Relaxed structures from a DFT study of Cl on N's site in YAl3N4 (Cm)

They can include metastable forms and reference structures, such as a clean host or a free molecule. Learned potentials proposed many of the starting structures, and made any amorphous part.

A periodic cell (Al27ClN35Y9, charge +2), relaxed in r2SCAN:
72
Lattice="0 -9.8123 0 9.1326 0 5.0285 -8.6343 -4.9061 5.0669" pbc="T T T"
N 0.087 -8.161 1.314
N 0.086 -1.65 1.314
N 0.154 -4.906 1.374
Al 1.852 -4.904 2.112
Al 1.644 -7.868 2.195
Al 1.644 -1.941 2.194
Al -1.363 -8.173 2.48
Al -1.345 -4.906 2.471
Al -1.364 -1.639 2.48
N -1.218 -9.812 3.436
N 4.716 -4.907 3.433
N 4.814 -8.147 3.492
N -1.245 -6.541 3.466
N -1.245 -3.271 3.466
N 4.816 -1.667 3.493
N -4.653 -6.546 3.892
Al -5.506 -4.906 3.941
N -4.655 -3.264 3.893
N 7.116 -0.001 3.919
N -4.638 -9.811 3.958
N 1.238 -8.143 3.985
N 1.26 -4.905 3.979
N 1.238 -1.666 3.984
Al -5.533 -11.439 4.436
Al -5.532 -8.184 4.436
Al 0.367 -9.811 4.48
Al 0.35 -6.521 4.519
Al 6.327 -4.907 4.458
Al 0.351 -3.29 4.517
Al 6.367 -8.07 4.572
Al 6.369 -1.744 4.574
Y 3.219 -8.188 4.998
Y 3.207 -4.908 5.035
Y 3.219 -1.627 4.998
Y -2.765 -13.099 5.067
Y -2.71 -9.813 5.055
Y -2.764 -6.53 5.066
N -2.57 -11.459 6.393
N 3.361 -9.815 6.351
N -2.57 -8.168 6.395
N 3.369 -6.559 6.365
N -2.404 -4.908 6.375
N 3.368 -3.257 6.365
N 0.096 -9.813 6.494
N 6.043 -8.179 6.515
N 0.125 -6.57 6.506
Cl -5.811 -4.905 6.494
N 6.027 -4.906 6.484
N 0.125 -3.244 6.505
N 6.042 -1.634 6.516
N -5.833 -11.431 6.553
N -5.832 -8.19 6.553
Al -0.866 -11.439 7.129
Al 5.054 -9.812 7.12
Al -0.866 -8.187 7.13
Al 5.091 -6.569 7.072
Al -0.707 -4.907 7.08
Al 5.09 -3.244 7.074
Al 1.852 -6.6 7.429
Al 1.85 -3.214 7.43
Al -4.016 -11.449 7.532
Al 1.871 -9.813 7.456
Al -4.016 -8.176 7.533
Al -3.25 -4.906 7.953
N 1.897 -4.908 8.361
N 1.997 -11.437 8.454
N 1.998 -8.19 8.454
N -1.397 -11.417 9.011
N -1.395 -8.208 9.012
Y 0.516 -11.407 10.066
Y 0.518 -8.219 10.067
Y 0.464 -4.905 10.066

A periodic cell (Al27ClN35Y9), relaxed in r2SCAN:
72
Lattice="0 -9.8123 0 9.1326 0 5.0285 -8.6343 -4.9061 5.0669" pbc="T T T"
N 0.047 -8.161 1.34
N 0.035 -1.652 1.34
N 0.138 -4.906 1.384
Al 1.834 -4.903 2.148
Al 1.639 -7.926 2.186
Al 1.641 -1.873 2.169
Cl 2.996 -9.806 2.343
Al -1.39 -8.175 2.5
Al -1.381 -4.905 2.471
Al -1.394 -1.637 2.506
N -1.252 -9.81 3.469
N 4.943 -8.106 3.535
N -1.296 -6.53 3.476
N 4.731 -4.905 3.467
N -1.301 -3.283 3.479
N 4.945 -1.704 3.536
N -4.679 -9.809 3.943
N -4.675 -6.529 3.876
N -4.689 -3.286 3.878
N 1.173 -8.119 3.999
N 1.232 -4.904 4.001
N 1.171 -1.688 3.989
Al -5.747 -4.917 4.186
Al -5.545 -11.477 4.411
Al -5.543 -8.142 4.412
Al 0.337 -9.812 4.498
Al 0.307 -6.525 4.521
Al 6.351 -4.903 4.486
Al 0.306 -3.283 4.518
Al 6.449 -8.07 4.624
Al 6.451 -1.74 4.63
Y 3.225 -8.212 4.895
Y 3.221 -1.599 4.888
Y -8.57 -11.418 5.046
Y -2.765 -9.812 5.05
Y -8.566 -8.205 5.046
Y -8.472 -4.909 5.046
Y -2.817 -13.129 5.092
Y -2.807 -6.5 5.09
Y 3.188 -4.908 5.062
N 3.35 -9.816 6.297
N 3.376 -6.623 6.295
N 3.37 -3.189 6.289
N -2.578 -11.448 6.388
N -2.577 -8.18 6.391
N -2.33 -4.908 6.407
N 0.094 -13.004 6.47
N 0.087 -9.812 6.498
N 6.041 -8.179 6.543
N 0.093 -6.619 6.471
N 6.01 -4.905 6.474
N -5.839 -11.436 6.599
N -5.838 -8.185 6.597
N 6.038 -1.634 6.551
Al -0.868 -11.431 7.126
Al 5.03 -9.812 7.103
Al -0.867 -8.193 7.128
Al 5.054 -6.559 7.086
Al -0.591 -4.904 7.128
Al 5.047 -3.253 7.087
Al 1.844 -6.623 7.34
Al 1.843 -3.188 7.341
Al 1.874 -9.812 7.425
Al -3.984 -11.441 7.567
Al -3.985 -8.181 7.568
Al -3.153 -4.905 8.001
N 1.764 -4.905 8.068
N 1.993 -11.433 8.419
N 1.996 -8.191 8.415
N -1.442 -14.716 9.024
N -1.345 -11.394 9.029
N -1.342 -8.226 9.031

A periodic cell (Al27ClN35Y9, charge +1, atomic moments summing to 0.5 μB), relaxed in r2SCAN:
72
Lattice="0 -9.8123 0 9.1326 0 5.0285 -8.6343 -4.9061 5.0669" pbc="T T T"
N 0.081 -8.168 1.333
N 0.079 -1.645 1.332
N 0.143 -4.907 1.387
Cl 2.941 -9.813 2.012
Al 1.84 -4.906 2.139
Al 1.636 -7.893 2.221
Al 1.636 -1.917 2.22
Al -1.37 -8.178 2.494
Al -1.369 -4.905 2.477
Al -1.37 -1.633 2.495
N -1.229 -9.811 3.461
N 4.9 -8.126 3.527
N -1.278 -6.537 3.475
N 4.718 -4.906 3.46
N -1.279 -3.274 3.475
N 4.902 -1.687 3.528
N -4.686 -6.52 3.896
N -4.689 -3.287 3.895
N -4.666 -9.808 3.959
N 1.201 -8.127 4.015
Al -5.681 -4.905 4.049
N 1.242 -4.905 3.999
N 1.199 -1.681 4.014
Al -5.544 -11.461 4.429
Al -5.544 -8.158 4.429
Al 0.35 -9.811 4.506
Al 0.32 -6.522 4.527
Al 6.335 -4.905 4.483
Al 0.319 -3.288 4.527
Al 6.424 -8.072 4.611
Al 6.425 -1.74 4.613
Y 3.23 -8.205 4.941
Y 3.23 -1.605 4.938
Y -8.503 -4.907 5.025
Y -2.798 -13.115 5.086
Y -8.593 -11.413 5.051
Y -2.741 -9.812 5.056
Y -8.591 -8.213 5.051
Y -2.795 -6.512 5.086
Y 3.193 -4.907 5.062
N 3.356 -9.813 6.331
N 3.378 -6.608 6.324
N 3.374 -3.204 6.32
N -2.581 -11.452 6.395
N -2.581 -8.175 6.397
N -2.362 -4.907 6.4
N 0.094 -13.02 6.484
N 0.086 -9.811 6.507
N 6.047 -8.18 6.542
N 0.093 -6.603 6.484
N 6.01 -4.904 6.488
N 6.046 -1.632 6.544
N -5.841 -11.438 6.588
N -5.841 -8.185 6.588
Al -0.875 -11.431 7.134
Al 5.043 -9.811 7.12
Al -0.875 -8.191 7.135
Al 5.069 -6.566 7.089
Al -0.644 -4.905 7.11
Al 5.066 -3.244 7.09
Al 1.87 -9.811 7.445
Al 1.837 -6.628 7.357
Al 1.836 -3.182 7.357
Al -3.999 -11.447 7.561
Al -4 -8.178 7.562
Al -3.192 -4.906 7.988
N 1.811 -4.905 8.119
N 1.99 -11.435 8.438
N 1.991 -8.187 8.437
N -1.368 -11.401 9.029
N -1.366 -8.221 9.03
N -1.451 -4.905 9.019

A periodic cell (Al27ClN35Y9, charge +2), relaxed in r2SCAN:
72
Lattice="0 -9.8123 0 9.1326 0 5.0285 -8.6343 -4.9061 5.0669" pbc="T T T"
Y 0.081 -9.815 0.185
N 0.143 -4.908 1.318
N 0.134 -8.1 1.383
N 0.132 -1.716 1.385
Al 1.817 -8.095 2.113
Al 1.839 -4.906 2.07
Al 1.815 -1.719 2.113
Al -1.314 -4.907 2.442
Al -1.355 -8.169 2.453
Al -1.357 -1.645 2.456
Al 4.24 -9.812 2.57
N -1.216 -9.813 3.421
N 4.695 -8.215 3.417
N 4.719 -4.907 3.378
N 4.693 -1.599 3.417
N -1.227 -6.539 3.461
N -1.227 -3.276 3.464
N -4.738 -6.524 3.913
N 1.255 -4.906 3.937
N -4.739 -3.285 3.914
N -4.58 -9.81 3.997
N 1.295 -8.172 3.967
N 1.295 -1.64 3.967
Al -5.613 -4.906 4.398
Al 6.317 -4.906 4.414
Al -5.54 -11.408 4.5
Al 0.405 -9.812 4.454
Al -5.543 -8.215 4.5
Al 6.354 -8.202 4.451
Al 0.403 -6.543 4.487
Al 0.403 -3.27 4.488
Al 6.354 -1.609 4.45
Y -2.813 -13.017 4.898
Y -2.811 -6.612 4.894
Y 3.195 -4.909 4.982
Y 3.215 -11.449 5.07
Y -2.649 -9.818 5.095
Y 3.215 -8.176 5.068
N 3.386 -6.517 6.349
N 3.388 -3.299 6.35
N -2.561 -11.537 6.358
N 3.358 -9.812 6.41
N -2.563 -8.092 6.357
N -5.808 -11.445 6.525
N 0.073 -9.811 6.493
N -5.807 -8.181 6.526
N 6.027 -8.174 6.493
N 0.221 -6.578 6.527
N -5.911 -4.906 6.477
N 6.054 -4.905 6.486
N 0.221 -3.236 6.527
N 6.027 -1.638 6.492
Cl -2.374 -4.91 6.596
Al -0.846 -11.477 7.118
Al 5.07 -9.812 7.141
Al -0.848 -8.148 7.118
Al 5.076 -6.525 7.059
Al 5.077 -3.284 7.061
Al -0.119 -4.906 7.431
Al 1.969 -12.994 7.489
Al -4.042 -11.461 7.493
Al 1.853 -9.812 7.486
Al -4.042 -8.165 7.494
Al 1.968 -6.628 7.489
N 1.807 -4.905 8.391
N 2.009 -11.414 8.494
N 2.009 -8.209 8.493
N -1.459 -11.46 8.968
N -1.458 -8.162 8.969
N -1.276 -4.904 9.063
Y 0.464 -11.441 10.06
Y 0.466 -8.186 10.06

A periodic cell (Al27ClN35Y9), relaxed in r2SCAN:
72
Lattice="0 -9.8123 0 9.1326 0 5.0285 -8.6343 -4.9061 5.0669" pbc="T T T"
Y 0.178 -9.815 0.266
N 0.095 -4.909 1.34
N 0.054 -8.037 1.404
N 0.053 -1.778 1.404
N 2.428 -9.812 1.497
Al 1.731 -8.086 2.148
Al 1.792 -4.907 2.09
Al 1.73 -1.725 2.149
Al -1.414 -8.146 2.48
Al -1.339 -4.909 2.508
Al -1.415 -1.671 2.482
N 4.72 -8.261 3.317
N 4.722 -1.549 3.308
N -1.212 -9.815 3.407
N 4.683 -4.905 3.402
N -1.307 -6.537 3.538
N -1.306 -3.283 3.538
N -4.823 -13.03 3.855
N -4.815 -6.593 3.86
N -4.592 -9.81 3.998
N 1.26 -8.157 3.998
N 1.193 -4.906 3.958
N 1.262 -1.655 3.998
Al 6.365 -8.244 4.414
Al 6.287 -4.906 4.428
Al 6.367 -1.569 4.408
Al -5.563 -11.381 4.507
Al 0.392 -9.813 4.463
Al -5.56 -8.239 4.508
Al 0.353 -6.55 4.554
Al -5.455 -4.908 4.594
Al 0.353 -3.264 4.556
Y -2.952 -13.11 5.003
Y 3.243 -8.204 4.985
Y -2.942 -6.505 5.015
Y 3.137 -4.909 4.994
Y 3.248 -1.611 4.983
Y -2.645 -9.813 5.068
N 3.413 -6.554 6.291
N 3.412 -3.264 6.289
N -2.561 -11.51 6.353
N 3.336 -9.815 6.378
N -2.56 -8.114 6.351
N -5.839 -11.443 6.548
N 0.062 -9.812 6.492
N -5.84 -8.182 6.55
N 6 -8.186 6.483
N 6.044 -4.907 6.503
N 5.997 -1.63 6.484
N 0.336 -12.997 6.579
N 0.333 -6.629 6.578
Cl -1.926 -4.893 6.595
Al -0.84 -11.487 7.109
Al 5.043 -9.813 7.134
Al -0.841 -8.139 7.109
Al 5.072 -6.547 7.064
Al 5.07 -3.267 7.061
Al -4.362 -4.902 7.291
Al 2.086 -12.978 7.545
Al -4.031 -11.462 7.492
Al 1.837 -9.812 7.465
Al -4.033 -8.162 7.488
Al 2.081 -6.648 7.542
Al 0.036 -4.907 7.493
N 1.847 -4.909 8.409
N 1.998 -11.376 8.518
N 2 -8.248 8.517
N -1.488 -11.458 8.963
N -1.487 -8.167 8.963
N -1.202 -4.907 9.156
Y 0.428 -11.431 10.052
Y 0.429 -8.197 10.053

A periodic cell (Al27ClN35Y9, charge -2), relaxed in r2SCAN:
72
Lattice="0 -9.8123 0 9.1326 0 5.0285 -8.6343 -4.9061 5.0669" pbc="T T T"
Y 0.202 -9.803 0.252
N 0.108 -4.896 1.342
N 0.026 -8.045 1.418
N 0.071 -1.772 1.385
N 2.406 -9.802 1.518
Al 1.809 -4.897 2.083
Al 1.745 -1.716 2.142
Al 1.712 -8.088 2.157
Al -1.451 -8.164 2.526
Al -1.336 -4.891 2.53
Al -1.395 -1.669 2.474
N 4.743 -8.258 3.265
N 4.718 -1.53 3.343
N -1.172 -9.856 3.407
N 4.714 -4.891 3.353
N -1.205 -6.517 3.503
N -1.256 -3.251 3.506
N -4.947 -6.55 3.742
N -4.785 -13.011 3.864
N -4.629 -9.878 3.979
N 1.286 -8.168 4.007
N 1.234 -4.893 3.954
N 1.294 -1.655 3.994
Al 6.365 -8.242 4.374
Al 6.309 -4.898 4.398
Al 6.376 -1.561 4.412
Al -5.563 -11.417 4.499
Al 0.405 -9.822 4.469
Al -5.507 -8.261 4.469
Al 0.37 -3.26 4.537
Al 0.387 -6.547 4.574
Al -5.385 -4.876 4.625
Y -2.966 -6.569 4.748
Y 3.186 -4.886 4.95
Y -2.658 -9.698 5.031
Y 3.285 -8.225 4.954
Y 9.058 -6.528 5.007
Y -2.891 -3.382 5
Y 3.265 -1.625 4.995
N 3.403 -6.549 6.206
N -2.552 -11.484 6.311
N 3.405 -3.274 6.304
N 3.335 -9.819 6.374
N 5.972 -8.189 6.431
N -2.502 -8.046 6.395
N -5.858 -11.444 6.545
N 0.087 -9.813 6.492
N -5.819 -8.17 6.534
N 6.039 -4.909 6.464
N 0.302 -3.194 6.548
N 6.002 -1.629 6.484
N 0.405 -6.636 6.593
Cl -1.946 -5.069 6.574
Al 5.057 -6.545 6.982
Al -0.859 -11.475 7.082
Al 5.043 -9.813 7.14
Al -0.813 -8.107 7.111
Al 5.07 -3.27 7.08
Al -4.33 -4.91 7.234
Al -4.012 -11.463 7.438
Al 2.038 -12.988 7.52
Al 1.841 -9.822 7.467
Al -3.986 -8.114 7.466
Al 0.015 -4.93 7.474
Al 2.191 -6.625 7.587
N 1.829 -4.88 8.392
N 1.976 -11.402 8.513
N 2.024 -8.27 8.513
N -1.462 -11.451 8.946
N -1.449 -8.156 8.991
N -1.188 -14.712 9.163
Y 0.468 -8.194 10.046

A periodic cell (Al27ClN35Y9, charge -1, atomic moments summing to 0.6 μB), relaxed in r2SCAN:
72
Lattice="0 -9.8123 0 9.1326 0 5.0285 -8.6343 -4.9061 5.0669" pbc="T T T"
Y 0.207 -9.81 0.228
N 0.102 -4.903 1.344
N 0.063 -8.044 1.382
N 0.068 -1.763 1.389
N 2.424 -9.806 1.504
Al 1.735 -8.088 2.139
Al 1.804 -4.903 2.082
Al 1.743 -1.715 2.14
Al -1.399 -8.159 2.472
Al -1.34 -4.902 2.525
Al -1.4 -1.66 2.471
N 4.741 -8.267 3.294
N 4.72 -1.542 3.34
N -1.198 -9.822 3.403
N 4.707 -4.899 3.369
N -1.241 -6.55 3.496
N -1.264 -3.254 3.503
N -4.909 -6.577 3.771
N -4.781 -13.013 3.862
N -4.601 -9.823 3.985
N 1.273 -8.165 3.985
N 1.214 -4.9 3.951
N 1.281 -1.651 3.989
N 7.438 -9.81 4.096
Al 6.375 -8.242 4.392
Al 6.304 -4.9 4.407
Al 6.372 -1.567 4.414
Al -5.543 -11.394 4.491
Al 0.399 -9.816 4.458
Al -5.553 -8.249 4.488
Al 0.365 -3.258 4.536
Al 0.374 -6.554 4.558
Al -5.386 -4.886 4.623
Y -2.968 -6.542 4.828
Y 3.259 -8.215 4.95
Y 3.169 -4.891 4.957
Y -2.894 -3.362 4.992
Y 3.256 -1.616 4.991
Y -2.647 -9.766 5.073
N 3.414 -6.552 6.222
N -2.548 -11.504 6.334
N 3.414 -3.268 6.296
N 3.342 -9.807 6.371
N -2.521 -8.074 6.374
N -5.84 -11.44 6.539
N 0.079 -9.814 6.484
N -5.827 -8.174 6.537
N 6.002 -8.182 6.473
N 6.044 -4.905 6.476
N 6.003 -1.625 6.485
N 0.385 -6.638 6.575
Cl -1.941 -5.035 6.579
N 0.315 -3.192 6.552
Al 5.063 -6.537 6.998
Al -0.845 -11.483 7.091
Al 5.046 -9.811 7.132
Al -0.82 -8.118 7.105
Al 5.074 -3.266 7.071
Al -4.332 -4.92 7.254
Al 2.053 -12.982 7.515
Al -4.014 -11.469 7.463
Al 1.843 -9.813 7.457
Al -3.997 -8.13 7.476
Al 0.027 -4.927 7.468
Al 2.161 -6.633 7.563
N 1.837 -4.888 8.372
N 2.004 -11.388 8.501
N 2.003 -8.261 8.51
N -1.467 -11.454 8.956
N -1.464 -8.159 8.978
Y 0.444 -11.42 10.05
Y 0.448 -8.196 10.055

A periodic cell (Al27ClN35Y9, charge +1, atomic moments summing to 0.6 μB), relaxed in r2SCAN:
72
Lattice="0 -9.8123 0 9.1326 0 5.0285 -8.6343 -4.9061 5.0669" pbc="T T T"
Y 0.152 -9.814 0.238
N 0.115 -4.909 1.332
N 2.591 -9.812 1.441
N 0.099 -8.063 1.399
N 0.098 -1.753 1.399
Al 1.782 -8.085 2.127
Al 1.815 -4.907 2.079
Al 1.781 -1.728 2.128
Al 4.295 -9.81 2.39
Al -1.386 -8.155 2.468
Al -1.329 -4.908 2.482
Al -1.386 -1.661 2.469
N 4.723 -1.566 3.346
N -1.212 -9.814 3.406
N 4.722 -8.243 3.351
N 4.706 -4.906 3.385
N -1.281 -6.54 3.511
N -1.279 -3.277 3.511
N -4.799 -13.056 3.861
N -4.794 -6.567 3.864
N 1.216 -4.907 3.944
N -4.582 -9.812 3.989
N 1.282 -8.164 3.979
N 1.283 -1.647 3.98
Al 6.373 -8.225 4.435
Al 6.303 -4.907 4.422
Al 6.374 -1.588 4.432
Al -5.551 -11.39 4.493
Al 0.399 -9.813 4.453
Al -5.548 -8.232 4.495
Al 0.374 -6.549 4.524
Al -5.549 -4.907 4.456
Al 0.375 -3.265 4.524
Y -2.91 -13.081 4.952
Y 3.239 -8.186 5.014
Y -2.904 -6.537 4.958
Y 3.165 -4.91 4.976
Y 3.243 -1.629 5.012
Y -2.643 -9.809 5.074
N -2.559 -11.526 6.346
N -2.559 -8.096 6.347
N 3.402 -6.537 6.305
N 3.401 -3.28 6.303
N 3.345 -9.814 6.383
N -5.819 -11.441 6.531
N 0.065 -9.812 6.484
N -5.82 -8.184 6.533
N 6.015 -8.181 6.479
N 6.05 -4.907 6.495
N 6.013 -1.634 6.479
N 0.291 -6.603 6.554
Cl -2.067 -4.897 6.63
N 0.293 -3.209 6.555
Al 5.074 -3.273 7.048
Al -0.842 -11.487 7.107
Al 5.056 -9.813 7.13
Al -0.842 -8.139 7.108
Al 5.075 -6.541 7.05
Al 2.036 -12.978 7.51
Al -4.03 -11.459 7.485
Al 1.842 -9.812 7.465
Al -4.031 -8.165 7.485
Al 2.034 -6.648 7.509
Al -0.016 -4.906 7.474
N 1.842 -4.908 8.396
N 2.001 -11.39 8.502
N 2.004 -8.236 8.503
N -1.472 -11.458 8.962
N -1.471 -8.167 8.962
N -1.215 -4.907 9.138
Y 0.444 -11.436 10.055
Y 0.446 -8.193 10.056

A periodic cell (Al27ClN35Y9, charge +2), relaxed in r2SCAN:
72
Lattice="0 -9.8123 0 9.1326 0 5.0285 -8.6343 -4.9061 5.0669" pbc="T T T"
Y 0.002 -9.814 0.027
N 0.135 -4.906 1.315
N 0.116 -8.13 1.354
N 0.115 -1.684 1.355
Al 1.84 -8.172 2.108
Al 1.84 -4.905 2.077
Al 1.84 -1.637 2.107
Al -1.451 -7.816 2.211
Al -1.451 -1.998 2.211
Al -1.319 -4.906 2.449
Cl -1.156 -9.815 3.378
N 4.729 -8.181 3.395
N 4.725 -4.905 3.424
N 4.729 -1.628 3.394
N -1.215 -6.504 3.455
N -1.216 -3.309 3.456
N -4.644 -9.81 3.942
N 1.26 -4.904 3.94
N 1.329 -11.438 4.011
N 1.33 -8.182 4.013
N -4.636 -6.521 3.982
N -4.637 -3.285 3.983
Al 6.34 -8.173 4.39
Al 6.34 -1.634 4.391
Al -5.515 -11.469 4.473
Al -5.514 -8.152 4.472
Al 0.408 -6.541 4.492
Al -5.546 -4.904 4.502
Al 6.337 -4.904 4.466
Al 0.408 -3.268 4.491
Al 0.748 -9.81 4.769
Y 3.312 -8.124 5.048
Y 3.191 -4.906 5.005
Y 3.309 -1.686 5.046
Y -2.715 -13.085 5.072
Y -2.714 -6.538 5.071
Y -2.854 -9.81 5.21
N 3.338 -9.812 6.329
N -2.555 -11.457 6.433
N -2.555 -8.166 6.433
N 3.34 -6.494 6.39
N -2.568 -4.905 6.402
N 3.339 -3.316 6.389
N -5.823 -11.447 6.523
N -5.822 -8.174 6.522
N 5.973 -8.141 6.469
N 0.096 -6.539 6.509
N -5.862 -4.904 6.535
N 6.038 -4.903 6.516
N 0.095 -3.269 6.508
N 5.974 -1.667 6.468
N 0.129 -9.811 6.574
Al 5.025 -9.81 7.113
Al 5.009 -6.48 7.149
Al -0.858 -4.904 7.137
Al 5.008 -3.327 7.149
Al -0.848 -11.461 7.16
Al -0.847 -8.16 7.161
Al -4.06 -11.455 7.522
Al 1.933 -9.811 7.516
Al -4.059 -8.167 7.522
Al 1.864 -6.52 7.486
Al -4.066 -4.904 7.491
Al 1.863 -3.288 7.486
N 2.045 -11.454 8.443
N 2.047 -8.168 8.441
N 1.971 -4.904 8.503
N -1.396 -11.446 9.027
N -1.396 -8.173 9.028
N -1.408 -4.903 9.01
Y 0.574 -11.427 10.03
Y 0.576 -8.198 10.028

A periodic cell (Al27ClN35Y9), relaxed in r2SCAN:
72
Lattice="0 -9.8123 0 9.1326 0 5.0285 -8.6343 -4.9061 5.0669" pbc="T T T"
Y -0.051 -6.675 0.054
Y -0.011 -0.055 0.085
N 0.137 -4.968 1.288
N 0.143 -1.749 1.393
N -0.029 -8.288 1.525
Al 1.828 -4.937 2.061
Al 1.764 -8.237 2.184
Al 1.884 -1.684 2.152
Al -1.441 -1.957 2.266
Al -1.722 -8.09 2.401
Al -1.313 -4.96 2.441
N 4.725 -8.165 3.262
N 4.774 -1.611 3.324
N -1.205 -6.543 3.421
N 4.691 -4.899 3.43
N -1.196 -3.367 3.424
Cl -0.839 -10.243 3.861
N -4.942 -9.803 3.929
N 1.245 -4.94 3.916
N -4.619 -13.073 4.026
N -4.658 -6.489 3.957
N 1.417 -8.199 4.087
N 1.569 -1.742 4.068
Al 6.316 -8.117 4.291
Al 6.371 -1.606 4.327
Al 6.309 -4.896 4.445
Al -5.607 -11.498 4.532
Al -5.592 -8.084 4.5
Al 0.407 -6.589 4.472
Al -5.562 -4.88 4.502
Al 0.446 -3.278 4.471
Y -2.993 -9.709 4.945
Al 1.023 -9.852 4.966
Y -2.697 -6.547 5.006
Y 3.143 -4.818 5.001
Y -2.651 -13.031 5.076
Y 3.453 -8.051 5.061
Y 3.518 -1.662 5.116
N 5.793 -7.967 6.186
N -2.564 -11.321 6.34
N 3.278 -9.754 6.329
N -2.55 -8.205 6.361
N 3.266 -6.401 6.387
N -2.563 -4.898 6.351
N 5.98 -1.656 6.441
N -5.885 -11.488 6.536
N -5.807 -8.196 6.523
N 0.071 -6.527 6.498
N -5.892 -4.929 6.524
N 6.028 -4.86 6.505
N 3.334 -3.281 6.464
N 0.077 -3.245 6.475
N 0.241 -9.787 6.703
Al -0.855 -11.362 7.116
Al -0.844 -8.193 7.117
Al 4.97 -6.41 7.094
Al -0.867 -4.889 7.103
Al 5.12 -9.641 7.17
Al 5.022 -3.303 7.184
Al -4.062 -11.418 7.445
Al -4.077 -4.895 7.421
Al -4.024 -8.175 7.487
Al 1.809 -6.478 7.49
Al 1.816 -3.254 7.509
Al 2.024 -9.794 7.677
N 1.942 -11.49 8.549
N 1.986 -8.068 8.499
N 1.936 -4.862 8.527
N -1.389 -14.677 8.978
N -1.412 -11.396 8.96
N -1.434 -8.163 8.981
Y 0.495 -8.244 10.039

A periodic cell (Al27ClN35Y9, charge -2), relaxed in r2SCAN:
72
Lattice="0 -9.8123 0 9.1326 0 5.0285 -8.6343 -4.9061 5.0669" pbc="T T T"
Y -0.053 -6.618 0.047
Y -0.05 -3.224 0.033
Y -0.041 -9.821 0.124
N 0.15 -4.917 1.277
N 0.035 -8.204 1.513
N 0.045 -1.639 1.493
Al 1.844 -4.916 2.048
Al -3.585 -9.822 2.235
Al 1.826 -8.176 2.194
Al 1.835 -1.664 2.183
Al -1.604 -8.083 2.496
Al -1.277 -4.91 2.461
Al -1.599 -1.743 2.472
N 4.721 -8.195 3.256
N 4.731 -1.627 3.255
N -1.14 -6.478 3.435
N 4.688 -4.913 3.415
N -1.142 -3.334 3.428
N -4.867 -9.819 3.833
Cl -0.547 -9.879 3.946
N 1.28 -4.916 3.906
N -4.657 -6.517 3.982
N -4.653 -3.306 3.983
N 1.563 -8.058 4.075
N 1.588 -1.79 4.062
Al 6.317 -8.174 4.281
Al 6.322 -1.655 4.281
Al 6.306 -4.914 4.431
Al -5.568 -11.497 4.48
Al -5.567 -8.141 4.477
Al 0.468 -6.563 4.467
Al -5.573 -4.911 4.505
Al 0.473 -3.264 4.461
Y -2.887 -9.812 4.91
Y -2.672 -6.584 4.99
Y 3.155 -4.911 5.005
Y -2.666 -3.237 4.992
Al 1.196 -9.817 5.13
Y 3.54 -8.128 5.134
Y 3.544 -1.701 5.131
N 2.793 -9.823 6.14
N 5.814 -8.076 6.186
N 5.819 -1.762 6.189
N -2.564 -11.402 6.347
N -2.564 -8.23 6.347
N -2.56 -4.909 6.324
N 3.293 -6.468 6.444
N 3.293 -3.358 6.448
N -5.846 -11.453 6.494
N -5.84 -8.193 6.491
N 0.085 -6.553 6.502
N -5.904 -4.915 6.513
N 6.039 -4.915 6.512
N 0.084 -3.269 6.497
N 0.151 -9.816 6.802
Al -0.877 -11.403 7.131
Al -0.877 -8.23 7.131
Al 5.006 -6.487 7.131
Al -0.874 -4.911 7.09
Al 5.005 -3.344 7.131
Al -4.058 -11.447 7.436
Al -4.055 -8.191 7.439
Al -4.083 -4.911 7.384
Al 1.808 -6.527 7.517
Al 1.805 -3.296 7.517
Al 1.897 -9.819 7.711
N 1.952 -11.528 8.563
N 1.958 -8.109 8.557
N 1.914 -4.911 8.552
N -1.439 -11.444 8.977
N -1.439 -8.195 8.976
N -1.399 -4.912 8.959

A periodic cell (Al27ClN35Y9, charge -2, atomic moments summing to 1 μB), relaxed in r2SCAN:
72
Lattice="0 -9.8123 0 9.1326 0 5.0285 -8.6343 -4.9061 5.0669" pbc="T T T"
Y -0.03 -6.608 0.035
Y -0.029 -3.23 0.033
Y -0.065 -9.825 0.156
N 0.149 -4.919 1.284
N 0.081 -8.178 1.498
N 0.085 -1.66 1.495
Al 1.845 -4.916 2.048
Al -3.603 -9.821 2.156
Al 1.852 -8.17 2.188
Al 1.856 -1.664 2.184
Al -1.584 -8.132 2.427
Al -1.583 -1.699 2.423
Al -1.287 -4.916 2.462
N 4.731 -8.19 3.267
N 4.733 -1.634 3.268
N -1.165 -6.518 3.413
N 4.685 -4.914 3.445
N -1.163 -3.314 3.41
N -4.845 -9.82 3.793
Cl -0.57 -9.835 3.915
N 1.254 -4.916 3.904
N -4.661 -6.504 3.986
N -4.658 -3.32 3.989
N 1.559 -8.063 4.073
N 1.565 -1.773 4.069
Al 6.324 -8.17 4.294
Al 6.324 -1.655 4.295
Al -5.552 -11.5 4.466
Al -5.551 -8.139 4.467
Al 0.449 -6.573 4.457
Al -5.584 -4.912 4.513
Al 6.304 -4.914 4.459
Al 0.451 -3.258 4.454
Y -2.898 -9.814 4.879
Y -2.67 -13.029 5.001
Y -2.677 -6.608 5
Y 3.131 -4.915 5.012
Al 1.198 -9.817 5.121
Y 3.536 -8.118 5.129
Y 3.534 -1.714 5.128
N 2.81 -9.822 6.128
N 5.807 -8.058 6.218
N 5.803 -1.771 6.221
N -2.563 -4.914 6.313
N -2.562 -11.374 6.366
N -2.558 -8.26 6.368
N -5.827 -11.441 6.494
N -5.824 -8.202 6.495
N 0.074 -6.557 6.5
N 3.283 -6.466 6.452
N -5.887 -4.914 6.525
N 6.032 -4.914 6.519
N 3.284 -3.367 6.454
N 0.07 -3.268 6.497
N 0.163 -9.818 6.799
Al -0.881 -11.394 7.141
Al -0.879 -8.24 7.143
Al 4.995 -6.472 7.143
Al -0.882 -4.913 7.093
Al 4.995 -3.355 7.145
Al -4.048 -11.434 7.449
Al -4.071 -4.913 7.392
Al -4.044 -8.205 7.451
Al 1.797 -6.524 7.523
Al 1.794 -3.303 7.521
Al 1.912 -9.82 7.7
N 1.97 -11.524 8.55
N 1.971 -8.116 8.55
N 1.89 -4.912 8.563
N -1.434 -11.441 8.995
N -1.434 -8.197 8.998
N -1.414 -4.912 8.963
